Relaxed structures from a DFT study of a free-standing (011) film of 5 cation layers cut from antipolar orthorhombic (Pbca) ZrO2; indexed on a 10.1 × 5.3 × 5.1 Å cell, bare

They can include metastable forms, forms that only their symmetry keeps from distorting, and reference structures, such as a clean host or a free molecule. Many lattices were held, and may come from another functional. Learned potentials proposed many of the starting structures, and made any amorphous part.

A film (40 O and 20 Zr atoms), relaxed in r2SCAN+rVV10:
60
Lattice="7.3182 0 0 0 10.0684 0 0 0 22.7" pbc="T T F"
O 1.292 0.757 7.013
O 1.4 5.893 7.082
O 6.175 3.113 7.61
O 4.876 0.469 7.683
O 4.997 5.423 7.698
O 5.974 7.96 7.776
Zr 2.929 1.289 7.946
Zr 6.803 1.35 7.941
Zr 3.173 6.275 7.885
Zr 6.917 6.253 7.946
O 3.187 3.235 8.179
O 3.09 8.151 8.487
O 1.068 1.925 9.286
Zr 5.006 3.83 9.266
Zr 5.046 8.958 9.282
O 7.009 4.784 9.508
O 0.616 7.1 9.546
O 7.028 9.804 9.518
O 3.164 5.359 9.626
O 3.272 0.237 9.679
O 5.715 2.018 9.845
Zr 1.656 3.749 9.908
Zr 1.587 8.858 9.913
O 5.182 7.142 10.356
O 3.31 2.972 10.775
Zr 7.004 1.184 11.241
Zr 6.85 6.191 11.213
O 2.694 8.018 11.327
O 5.215 4.781 11.407
O 5.239 9.827 11.382
O 1.568 0.2 11.5
O 1.59 5.178 11.493
Zr 3.572 1.148 11.595
O 0.623 2.948 11.685
Zr 3.519 6.168 11.658
O 7.266 8.044 12.025
O 5.358 2.041 12.48
O 6.945 5.286 13.217
O 4.683 7.147 13.207
Zr 1.626 8.667 13.24
O 7.244 0.335 13.314
Zr 1.542 3.978 13.265
O 2.05 6.702 13.302
Zr 5.573 8.942 13.288
O 3.489 9.866 13.274
O 2.687 2.224 13.402
O 3.54 4.746 13.446
Zr 5.363 3.746 13.456
O 7.266 3.138 14.379
O 7.208 8.111 14.572
Zr 3.42 1.051 14.917
Zr 3.356 6.441 14.902
Zr 6.944 1.277 15.031
Zr 7.146 6.209 14.986
O 4.854 2.5 15.138
O 2.747 8.278 15.138
O 5.305 10.031 15.094
O 1.609 5.299 15.394
O 5.29 5.754 15.524
O 1.509 0.987 15.687

A film (40 O and 20 Zr atoms), relaxed in r2SCAN+rVV10:
60
Lattice="7.3182 0 0 0 10.0684 0 0 0 23.1" pbc="T T F"
O 1.293 0.632 6.976
O 1.47 5.933 7.028
O 6.179 3.067 7.523
O 4.869 0.443 7.641
O 5.057 5.405 7.586
O 5.9 7.936 7.741
Zr 3.258 6.314 7.798
Zr 2.924 1.259 7.889
Zr 6.811 1.304 7.882
Zr 6.954 6.279 7.86
O 3.234 3.211 8.091
O 3.084 8.166 8.459
O 1.112 1.951 9.121
Zr 5.04 3.823 9.143
Zr 5.02 8.968 9.269
O 7.04 4.799 9.392
O 3.236 5.349 9.514
O 0.577 7.142 9.464
O 6.985 9.827 9.494
O 3.259 0.246 9.651
O 5.698 2.013 9.774
Zr 1.689 3.762 9.775
Zr 1.562 8.892 9.825
O 5.129 7.16 10.356
O 3.28 2.977 10.717
Zr 6.912 1.229 11.234
Zr 6.922 6.139 11.159
O 2.539 7.971 11.301
O 1.498 0.224 11.424
O 5.309 4.813 11.365
O 1.649 5.259 11.397
O 5.151 9.822 11.394
O 0.57 2.982 11.481
Zr 3.569 1.189 11.593
Zr 3.586 6.192 11.571
O 7.161 8.043 11.926
O 5.287 2.092 12.456
Zr 1.402 8.772 13.04
Zr 1.586 3.916 13.092
O 7.154 0.311 13.249
O 3.567 4.74 13.221
O 7.127 5.317 13.166
O 4.536 7.147 13.249
O 2.662 2.15 13.292
Zr 5.466 8.891 13.285
O 3.334 9.746 13.373
Zr 5.518 3.929 13.502
O 1.975 6.9 13.6
O 7.29 2.974 14.151
O 7.143 8.139 14.492
Zr 3.411 1.158 14.863
Zr 3.396 6.058 14.926
Zr 6.895 1.256 14.989
O 1.779 4.67 14.998
Zr 0.338 6.285 15.028
O 4.889 2.538 15.116
O 5.209 10.03 15.062
O 5.462 5.471 15.199
O 1.496 0.9 15.593
O 2.012 6.862 16.124

A film (40 O and 20 Zr atoms), relaxed in r2SCAN+rVV10:
60
Lattice="7.3182 0 0 0 10.0684 0 0 0 22.7" pbc="T T F"
O 1.261 0.386 7.013
O 1.699 6.175 6.986
O 6.199 2.895 7.281
O 5.25 5.345 7.294
O 4.844 0.359 7.72
Zr 7.061 6.378 7.683
Zr 3.575 6.51 7.687
O 5.602 7.8 7.709
Zr 2.879 1.136 7.894
Zr 6.842 1.171 7.882
O 3.327 3.088 8.1
O 3.071 8.203 8.623
Zr 5.219 3.791 8.785
O 1.145 2.032 8.916
O 7.149 4.835 9.154
O 3.459 5.323 9.299
O 0.522 7.231 9.311
Zr 4.921 9.03 9.396
Zr 1.805 3.819 9.557
O 6.959 9.842 9.553
O 3.156 0.32 9.729
O 5.749 2.065 9.696
Zr 1.529 8.852 10
O 5.222 7.169 10.28
O 2.961 3.003 10.962
Zr 6.969 6.179 10.989
O 1.704 5.35 11.141
Zr 6.765 1.183 11.284
O 0.403 3.03 11.334
O 5.37 4.835 11.3
Zr 3.687 6.216 11.415
O 2.734 8.062 11.364
O 5.082 9.868 11.403
O 1.429 0.315 11.56
Zr 3.485 1.145 11.712
O 0.174 8.037 11.738
O 5.23 2.136 12.42
Zr 1.607 3.819 12.702
O 7.296 5.356 12.973
O 4.7 7.098 13.007
O 3.493 4.807 13.149
Zr 1.321 8.858 13.146
Zr 5.532 3.997 13.306
O 6.989 0.289 13.403
O 2.613 2.197 13.391
O 3.3 9.87 13.549
O 1.984 7.071 13.788
Zr 5.225 8.826 13.917
O 0.063 3.167 14.074
O 7.118 8.123 14.602
Zr 0.251 6.173 14.807
Zr 3.605 6.205 14.818
Zr 3.389 1.345 15.019
Zr 6.873 1.477 15.014
O 4.853 2.764 14.994
O 5.606 5.393 14.982
O 5.198 0.31 15.407
O 4.246 7.929 15.42
O 1.433 1.143 15.714
O 1.87 5.417 15.685
